Relaxed point defects in YCaNi4 (F-43m)

Each is one defect in a periodic cell, named by the atoms that it adds and removes. Nearby atoms may have rearranged, and its site needn't be the most stable one. Unless it was free, the lattice is the bulk crystal's, which may come from another functional.

One interstitial H atom (Ca2HNi8Y2), relaxed in PBE with the lattice free:
13
Lattice="-3.6236 0 3.6236 3.6236 0 3.6236 0 7.2464 0" pbc="T T T"
Ni -0.93 0.985 2.653
Ni 0.97 6.288 2.653
H 0.02 0.013 3.602
Y 0.02 3.636 3.602
Ni 2.744 2.747 4.502
Ni -2.704 4.526 4.502
Ni 0.97 0.985 4.552
Ni -0.93 6.288 4.552
Ca -1.792 1.827 5.414
Ca 1.832 5.446 5.414
Ni 0.92 2.747 6.326
Ni -0.88 4.526 6.326
Y 0.02 0.013 7.226
